Relaxed point defects in LiAl7S2As6 (Pmc21)

Each is one defect in a periodic cell, named by the atoms that it adds and removes. Nearby atoms may have rearranged, and its site needn't be the most stable one. Unless it was free, the lattice is the bulk crystal's, which may come from another functional.

Ge in place of one As atom (Al56As47GeLi8S16, charge +1), relaxed in r2SCAN+rVV10:
128
Lattice="-7.881 0 6.5239 7.881 0 6.5239 0 27.4252 0" pbc="T T T"
As -0.016 5.603 2.145
S 2.105 2.198 2.154
S -1.849 2.254 2.25
As -2.031 9.07 2.179
As 1.916 9.078 2.193
As -0.053 12.557 2.182
As -1.999 16.048 2.178
As 1.937 16.044 2.177
As -0.006 19.526 2.175
As -1.95 23.02 2.175
As 1.987 23.024 2.177
S 0.037 26.275 2.555
Al 1.95 4.336 2.844
Al -1.952 4.402 2.966
Al -0.055 7.904 2.993
Al -2.026 11.389 2.996
Al 1.922 11.394 2.999
Al -0.034 14.869 2.996
Al 1.96 18.348 2.994
Al -1.978 18.352 2.995
Al 0.017 21.826 2.985
Li 0.159 1.205 3.162
Al -1.935 25.214 3.224
Al 2.011 25.221 3.222
Li -3.767 1.125 3.285
Ge 1.585 4.25 5.295
As 5.881 4.342 5.439
As -2.079 4.554 5.422
As -4.041 7.937 5.438
As -0.094 7.947 5.439
As 5.823 11.302 5.448
As -5.971 11.384 5.443
As -2.032 11.381 5.442
As 1.931 11.354 5.443
As -0.024 14.838 5.442
As 3.915 14.847 5.441
As -3.969 14.86 5.441
As -5.919 18.328 5.44
As -1.969 18.339 5.44
As 1.968 18.335 5.44
As 5.91 18.338 5.439
As -3.923 21.825 5.437
As 0.022 21.837 5.439
As 3.966 21.828 5.437
As -5.976 4.407 5.464
As 3.784 7.709 5.453
S -5.861 25.185 5.502
S -1.94 25.182 5.505
S 2.036 25.183 5.503
S 5.971 25.173 5.497
S 0.423 2.011 5.618
S 4.178 1.117 5.792
S -3.763 1.203 5.751
Al -5.884 23.032 6.231
Al -1.954 23.02 6.233
Al 2.002 23.021 6.233
Al 5.94 23.023 6.227
Al 3.867 5.374 6.333
Al -4.056 5.66 6.258
Al -0.126 5.695 6.312
Al 5.782 8.981 6.263
Al -6.001 9.101 6.273
Al -2.069 9.097 6.273
Al 1.899 9.058 6.265
Al -0.047 12.535 6.263
Al 3.891 12.547 6.261
Al -3.997 12.564 6.261
Al -5.949 16.017 6.256
Al -1.99 16.029 6.256
Al 1.944 16.026 6.258
Al 5.885 16.031 6.257
Al -3.943 19.508 6.253
Al 0.002 19.52 6.254
Al 3.94 19.513 6.254
Al -5.781 2.179 6.422
Al 6.124 2.161 6.497
Al -1.926 2.42 6.492
Li -7.824 26.216 6.541
Li 4.016 26.185 6.546
Li -3.891 26.267 6.52
Li 0.056 25.98 6.584
Al 2.483 2.29 6.684
S -1.853 2.249 8.738
As -3.949 5.573 8.702
As -0.009 5.598 8.746
As 3.927 5.58 8.743
As -2.045 9.064 8.721
As 1.911 9.085 8.705
As -3.99 12.568 8.705
As -0.06 12.556 8.709
As 3.89 12.567 8.705
As -2 16.049 8.701
As 1.936 16.044 8.703
As -3.949 19.524 8.697
As -0.006 19.525 8.698
As 3.933 19.524 8.698
As -1.952 23.016 8.701
As 1.988 23.02 8.701
S 2.138 2.238 8.883
S -3.901 26.255 9.038
S 0.039 26.254 9.017
S 3.98 26.25 9.042
Al -1.972 4.386 9.497
Al 1.97 4.407 9.549
Al -4.013 7.873 9.529
Al -0.056 7.92 9.53
Al 3.879 7.921 9.522
Al -2.033 11.381 9.527
Al 1.918 11.399 9.523
Al -3.973 14.876 9.52
Al -0.037 14.868 9.521
Al 3.908 14.877 9.521
Al 1.96 18.348 9.519
Al -1.98 18.352 9.518
Al -3.927 21.824 9.508
Al 0.017 21.823 9.511
Al 3.957 21.825 9.508
Li -3.831 1.151 9.748
Al -1.939 25.213 9.746
Li 0.095 1.137 9.76
Al 2.013 25.216 9.752
As -0.078 7.905 11.964
As -0.045 14.826 11.966
As 0.028 21.829 11.963
S 0.147 1.12 12.266
Al -0.072 5.615 12.758
Al -0.08 12.517 12.785
Al 0.002 19.517 12.779

Ge in place of one As atom (Al112As95GeLi16S32, charge -1), relaxed in r2SCAN+rVV10:
256
Lattice="-7.881 0 13.0478 7.881 0 13.0478 0 27.4252 0" pbc="T T T"
As -0.015 5.582 2.176
As 0.008 12.594 2.178
As 0.001 19.541 2.174
S 0 26.253 2.509
Al 0.039 7.917 2.977
Al -0.006 14.881 2.989
Al 0.001 21.841 2.987
Li 0 1.171 3.241
As -1.968 4.393 5.43
As 1.971 4.4 5.43
As -0.011 7.881 5.438
As -1.963 11.367 5.424
As 1.971 11.383 5.446
As -0.001 14.856 5.438
As -1.97 18.344 5.439
As 1.971 18.343 5.439
As 0.001 21.836 5.44
S -1.969 25.185 5.5
S 1.971 25.185 5.5
S 0.002 1.172 5.767
Al -0.001 5.591 6.247
Al -1.965 9.061 6.249
Al 1.971 9.062 6.228
Al -1.969 23.042 6.231
Al 1.971 23.042 6.231
Al 0.005 12.543 6.258
Al -1.969 16.031 6.254
Al 1.971 16.03 6.253
Al 0.001 19.524 6.253
Al -1.969 2.199 6.482
Al 1.971 2.205 6.479
Li 0.001 26.268 6.507
As -3.939 5.587 8.686
As 0 5.588 8.702
As 3.943 5.588 8.701
As -1.967 9.089 8.692
As 1.971 9.084 8.684
As -3.934 12.576 8.686
As -0.002 12.573 8.703
As 3.945 12.573 8.703
As -1.969 16.059 8.699
As 1.971 16.056 8.699
As -3.941 19.539 8.698
As 0.001 19.537 8.699
As 3.941 19.537 8.698
As -1.97 23.029 8.699
As 1.971 23.029 8.699
S -1.971 2.24 8.759
S 1.971 2.243 8.758
S -3.94 26.252 9.033
S 0 26.252 9.033
S 3.941 26.252 9.033
Al -1.971 4.388 9.493
Al 1.971 4.389 9.492
Al -3.933 7.898 9.505
Al 0.003 7.905 9.509
Al 3.94 7.905 9.509
Al -1.972 11.389 9.521
Al 1.972 11.385 9.513
Al -3.94 14.873 9.516
Al 0 14.873 9.518
Al 3.943 14.873 9.519
Al -1.97 18.359 9.517
Al 1.971 18.355 9.517
Al -3.94 21.839 9.511
Al 0 21.838 9.509
Al 3.941 21.838 9.51
Al -1.97 25.233 9.747
Al 1.971 25.233 9.746
Li -3.941 1.169 9.768
Li 0.001 1.169 9.764
Li 3.941 1.169 9.765
As -3.946 7.889 11.933
As -5.909 11.365 11.93
As -5.91 4.402 11.959
As -1.973 4.396 11.959
As 1.971 4.398 11.959
As 5.915 4.396 11.959
As -0.003 7.892 11.954
As 3.946 7.892 11.954
As -1.977 11.366 11.964
As 1.972 11.369 11.959
As 5.92 11.366 11.963
As -3.94 14.851 11.959
As 0 14.852 11.962
As 3.942 14.852 11.963
As -5.91 18.341 11.961
As -1.97 18.342 11.961
As 1.971 18.341 11.962
As 5.911 18.342 11.961
As -3.94 21.835 11.964
As 0.001 21.836 11.962
As 3.941 21.835 11.963
S -5.91 25.184 12.024
S -1.97 25.184 12.024
S 1.971 25.184 12.023
S 5.911 25.184 12.024
S -3.94 1.172 12.291
S 0.003 1.171 12.286
S 3.939 1.171 12.287
Al -3.94 5.601 12.775
Al -0.002 5.59 12.766
Al 3.945 5.59 12.766
Al -5.91 9.065 12.815
Al -1.985 9.054 12.782
Al 1.972 9.06 12.773
Al 5.927 9.054 12.782
Al -3.955 12.537 12.785
Al -0.004 12.539 12.777
Al 3.947 12.539 12.778
Al -5.91 16.028 12.778
Al -1.972 16.03 12.778
Al 1.971 16.028 12.778
Al 5.914 16.03 12.778
Al -3.94 19.523 12.777
Al 0.001 19.523 12.776
Al 3.941 19.523 12.777
Al -5.91 23.041 12.754
Al -1.97 23.041 12.755
Al 1.971 23.041 12.754
Al 5.912 23.041 12.755
Al -5.91 2.203 13.007
Al -1.968 2.196 13.005
Al 1.971 2.198 13.003
Al 5.911 2.196 13.005
Li -3.94 26.268 13.031
Li 0.001 26.267 13.03
Li 3.941 26.268 13.03
As -3.924 5.582 15.224
As -0.001 5.587 15.218
As 3.944 5.586 15.219
Ge -5.911 9.093 15.219
As -1.965 9.07 15.223
As 1.971 9.079 15.215
As 5.906 9.07 15.223
As -3.946 12.594 15.226
As -0.003 12.571 15.221
As 3.946 12.571 15.222
As -5.91 16.063 15.223
As -1.965 16.071 15.222
As 1.971 16.059 15.223
As 5.908 16.072 15.222
As -3.94 19.541 15.222
As 0.003 19.543 15.221
As 3.939 19.543 15.222
As -5.91 23.031 15.222
As -1.97 23.03 15.223
As 1.971 23.031 15.222
As 5.912 23.03 15.223
S -5.911 2.24 15.282
S -1.958 2.223 15.281
S 1.97 2.238 15.28
S 5.9 2.222 15.281
S -3.94 26.253 15.557
S 0.002 26.251 15.555
S 3.94 26.251 15.556
Al -5.91 4.398 16
Al -1.973 4.374 16.006
Al 1.971 4.388 16.006
Al 5.916 4.373 16.006
Al -3.98 7.918 16.025
Al -0.001 7.906 16.027
Al 3.943 7.905 16.027
Al -5.91 11.357 16.032
Al -1.987 11.38 16.021
Al 1.971 11.387 16.03
Al 5.929 11.381 16.021
Al -3.933 14.88 16.037
Al -0.002 14.873 16.035
Al 3.944 14.874 16.035
Al -5.91 18.359 16.04
Al -1.967 18.366 16.041
Al 1.971 18.359 16.041
Al 5.909 18.366 16.041
Al -3.941 21.841 16.034
Al 0.002 21.842 16.035
Al 3.94 21.842 16.034
Li -3.939 1.172 16.288
Li 0.008 1.163 16.296
Li 3.934 1.163 16.295
Al -5.91 25.235 16.27
Al -1.969 25.234 16.27
Al 1.971 25.233 16.27
Al 5.911 25.234 16.27
As -1.97 4.393 18.477
As 1.972 4.396 18.474
As -3.928 7.881 18.485
As 0.003 7.891 18.474
As 3.94 7.891 18.474
As -1.975 11.367 18.471
As 1.972 11.369 18.476
As -3.938 14.856 18.486
As 0 14.852 18.48
As 3.943 14.853 18.48
As -1.969 18.344 18.486
As 1.971 18.34 18.486
As -3.94 21.837 18.487
As 0.001 21.836 18.489
As 3.941 21.837 18.488
S -1.97 25.185 18.548
S 1.971 25.184 18.548
S -3.94 1.171 18.814
S 0.001 1.17 18.819
S 3.941 1.17 18.819
Al -3.938 5.591 19.295
Al -0.001 5.587 19.283
Al 3.943 5.588 19.283
Al -1.974 9.061 19.297
Al 1.971 9.062 19.299
Al -3.943 12.543 19.305
Al -0.006 12.539 19.291
Al 3.949 12.539 19.291
Al -1.97 16.031 19.302
Al 1.971 16.027 19.3
Al -3.94 19.524 19.301
Al 0.001 19.524 19.302
Al 3.941 19.524 19.301
Al -1.97 23.042 19.278
Al 1.971 23.042 19.279
Al -1.971 2.2 19.529
Al 1.971 2.199 19.529
Li -3.94 26.267 19.555
Li 0.001 26.265 19.556
Li 3.941 26.265 19.556
As 0 5.587 21.733
As -1.971 9.089 21.739
As 1.971 9.084 21.741
As -0.003 12.575 21.734
As -1.969 16.059 21.747
As 1.971 16.058 21.744
As 0.001 19.538 21.747
As -1.97 23.029 21.747
As 1.971 23.03 21.747
S -1.969 2.241 21.807
S 1.972 2.244 21.806
S 0.001 26.253 22.081
Al -1.968 4.388 22.54
Al 1.971 4.392 22.54
Al -0.005 7.899 22.552
Al -1.965 11.389 22.569
Al 1.972 11.397 22.551
Al 0.001 14.873 22.563
Al -1.969 18.359 22.564
Al 1.971 18.357 22.565
Al 0.001 21.839 22.558
Li 0.002 1.169 22.815
Al -1.969 25.233 22.794
Al 1.971 25.233 22.795
As 0.007 7.889 24.98
As 0.001 14.85 25.007
As 0.001 21.836 25.011
S 0.002 1.171 25.338
Al 0.001 5.601 25.823
Al 0.017 12.537 25.833
Al 0.001 19.523 25.824
Li 0.001 26.268 26.079

Ge in place of one As atom (Al112As95GeLi16S32, atomic moments summing to 0.5 μB), loosely relaxed in r2SCAN+rVV10:
256
Lattice="-7.881 0 13.0478 7.881 0 13.0478 0 27.4252 0" pbc="T T T"
As -0.016 5.571 2.174
As -0.008 12.602 2.189
As -0.001 19.54 2.176
S 0 26.249 2.505
Al -0.019 7.9 2.934
Al -0.012 14.896 2.993
Al -0.001 21.841 2.987
Li 0 1.159 3.24
As -1.971 4.395 5.425
As 1.971 4.395 5.422
As 0.001 7.893 5.413
As -1.969 11.373 5.438
As 1.971 11.384 5.441
As 0 14.861 5.438
As -1.97 18.344 5.44
As 1.971 18.343 5.439
As 0 21.836 5.44
S -1.97 25.183 5.498
S 1.97 25.183 5.498
S 0 1.173 5.765
Al 0.002 5.589 6.226
Al -1.968 9.063 6.238
Al 1.971 9.071 6.229
Al -1.97 23.041 6.231
Al 1.971 23.041 6.231
Al 0.003 12.555 6.252
Al -1.969 16.038 6.257
Al 1.971 16.037 6.26
Al 0.001 19.526 6.255
Al -1.97 2.194 6.478
Al 1.971 2.194 6.476
Li 0.001 26.263 6.504
As -3.94 5.582 8.696
As 0.001 5.589 8.684
As 3.941 5.588 8.684
As -1.967 9.082 8.694
As 1.971 9.084 8.686
As -3.942 12.57 8.708
As -0.001 12.576 8.7
As 3.942 12.576 8.7
As -1.97 16.057 8.702
As 1.971 16.057 8.704
As -3.941 19.535 8.698
As 0 19.534 8.7
As 3.941 19.534 8.7
As -1.97 23.024 8.698
As 1.971 23.024 8.699
S -1.969 2.237 8.755
S 1.971 2.241 8.753
S -3.94 26.248 9.029
S 0 26.248 9.029
S 3.941 26.248 9.028
Al -1.966 4.379 9.484
Al 1.971 4.384 9.482
Al -3.938 7.891 9.505
Al 0.006 7.895 9.503
Al 3.936 7.894 9.503
Al -1.967 11.39 9.516
Al 1.971 11.389 9.508
Al -3.941 14.879 9.52
Al 0 14.879 9.521
Al 3.941 14.879 9.522
Al -1.971 18.36 9.52
Al 1.97 18.36 9.521
Al -3.941 21.837 9.512
Al 0 21.837 9.511
Al 3.941 21.837 9.512
Al -1.97 25.228 9.745
Al 1.97 25.228 9.745
Li -3.939 1.159 9.765
Li 0.002 1.161 9.762
Li 3.939 1.16 9.762
As -1.961 4.39 11.95
As 5.903 4.39 11.95
As 0.009 7.886 11.948
As 3.933 7.885 11.948
As -5.91 4.394 11.956
As 1.971 4.397 11.952
As -3.922 7.878 11.962
As -5.91 11.361 11.991
As -1.97 11.367 11.963
As 1.971 11.364 11.956
As 5.912 11.367 11.964
As -3.944 14.852 11.964
As -0.001 14.851 11.967
As 3.942 14.851 11.967
As -5.91 18.34 11.964
As -1.971 18.339 11.965
As 1.97 18.34 11.966
As 5.912 18.339 11.965
As -3.94 21.834 11.965
As 0 21.834 11.964
As 3.941 21.833 11.965
S -5.91 25.182 12.023
S -1.97 25.182 12.022
S 1.971 25.181 12.022
S 5.911 25.182 12.022
S -3.938 1.173 12.289
S 0.003 1.169 12.286
S 3.938 1.17 12.286
Al -3.931 5.568 12.772
Al 0.003 5.585 12.767
Al 3.939 5.584 12.768
Al -5.91 9.028 12.774
Al -1.952 9.063 12.781
Al 1.971 9.063 12.78
Al 5.894 9.063 12.782
Al 0.002 12.544 12.781
Al 3.939 12.544 12.781
Al -3.934 12.552 12.797
Al -5.91 16.036 12.788
Al -1.972 16.032 12.784
Al 1.971 16.032 12.782
Al 5.913 16.033 12.784
Al -3.94 19.525 12.78
Al 0 19.524 12.778
Al 3.941 19.524 12.779
Al -5.91 23.04 12.756
Al -1.969 23.04 12.756
Al 1.97 23.039 12.755
Al 5.911 23.04 12.756
Al -5.911 2.19 13.005
Al -1.966 2.188 13.004
Al 1.97 2.192 13.002
Al 5.908 2.188 13.004
Li -3.94 26.263 13.028
Li 0.001 26.261 13.028
Li 3.94 26.261 13.028
As -3.922 5.571 15.222
As 0.001 5.586 15.222
As 3.941 5.585 15.223
As -1.936 9.085 15.221
As 1.971 9.084 15.222
As 5.878 9.085 15.222
As -3.931 12.602 15.238
As 0.001 12.572 15.227
As 3.941 12.572 15.227
As -5.91 16.064 15.234
As -1.959 16.075 15.227
As 1.971 16.056 15.228
As 5.901 16.075 15.228
As -3.938 19.54 15.224
As 0.006 19.542 15.222
As 3.935 19.542 15.223
As -5.911 23.027 15.223
As -1.969 23.027 15.223
As 1.97 23.028 15.222
As 5.91 23.027 15.223
S -5.911 2.235 15.281
S -1.96 2.218 15.28
S 1.97 2.236 15.28
S 5.902 2.219 15.28
Ge -5.909 9.105 15.283
S -3.94 26.249 15.553
S 0.001 26.245 15.552
S 3.94 26.246 15.552
Al -5.91 4.385 15.999
Al -1.964 4.363 16.003
Al 1.97 4.379 16.007
Al 5.906 4.364 16.004
Al -3.919 7.899 15.982
Al 0.013 7.897 16.031
Al 3.929 7.897 16.031
Al -5.909 11.408 16.025
Al -1.974 11.39 16.034
Al 1.971 11.388 16.035
Al 5.917 11.39 16.034
Al -3.927 14.897 16.04
Al 0 14.877 16.042
Al 3.942 14.877 16.041
Al -5.91 18.367 16.042
Al -1.964 18.373 16.043
Al 1.971 18.361 16.042
Al 5.905 18.373 16.043
Al -3.939 21.841 16.034
Al 0.002 21.842 16.036
Al 3.939 21.842 16.035
Li -3.94 1.16 16.288
Li 0.008 1.152 16.292
Li 3.933 1.153 16.292
Al -5.91 25.23 16.268
Al -1.97 25.23 16.268
Al 1.971 25.228 16.269
Al 5.911 25.23 16.268
As -1.969 4.395 18.473
As 1.971 4.396 18.477
As -3.94 7.894 18.46
As 0.003 7.886 18.477
As 3.938 7.886 18.477
As -1.97 11.373 18.486
As 1.971 11.367 18.482
As -3.94 14.861 18.485
As -0.002 14.852 18.489
As 3.943 14.852 18.489
As -1.969 18.345 18.487
As 1.971 18.341 18.487
As -3.94 21.836 18.487
As 0.001 21.836 18.488
As 3.941 21.836 18.487
S -1.97 25.183 18.546
S 1.97 25.183 18.546
S -3.939 1.173 18.812
S 0.001 1.172 18.815
S 3.941 1.171 18.815
Al -3.941 5.59 19.274
Al -0.001 5.583 19.288
Al 3.942 5.583 19.288
Al -1.971 9.063 19.286
Al 1.971 9.063 19.296
Al 0.003 12.545 19.303
Al 3.938 12.545 19.303
Al -3.942 12.555 19.3
Al -1.971 16.038 19.304
Al 1.971 16.033 19.302
Al -3.94 19.527 19.302
Al 0.001 19.526 19.302
Al 3.94 19.527 19.301
Al -1.97 23.041 19.279
Al 1.971 23.041 19.279
Al -1.97 2.194 19.526
Al 1.971 2.193 19.528
Li -3.94 26.263 19.552
Li 0 26.262 19.553
Li 3.941 26.261 19.552
As 0.001 5.582 21.744
As -1.972 9.082 21.742
As 1.971 9.079 21.746
As -1.969 16.057 21.749
As 1.971 16.057 21.747
As 0.001 19.535 21.746
As -1.97 23.024 21.746
As 1.971 23.025 21.746
S -1.971 2.237 21.803
S 1.971 2.235 21.804
As 0.003 12.57 21.756
S 0 26.248 22.077
Al -1.974 4.379 22.532
Al 1.971 4.376 22.538
Al -0.001 7.892 22.553
Al -1.972 11.39 22.564
Al 1.971 11.381 22.574
Al 0.001 14.879 22.567
Al -1.969 18.36 22.568
Al 1.97 18.36 22.567
Al 0.001 21.838 22.559
Li -0.001 1.16 22.812
Al -1.97 25.228 22.793
Al 1.97 25.228 22.793
As -0.018 7.878 25.01
As 0.004 14.853 25.011
As 0 21.835 25.012
S -0.001 1.172 25.336
Al -0.008 5.568 25.82
Al -0.005 12.552 25.844
Al 0 19.525 25.827
Li 0 26.262 26.076
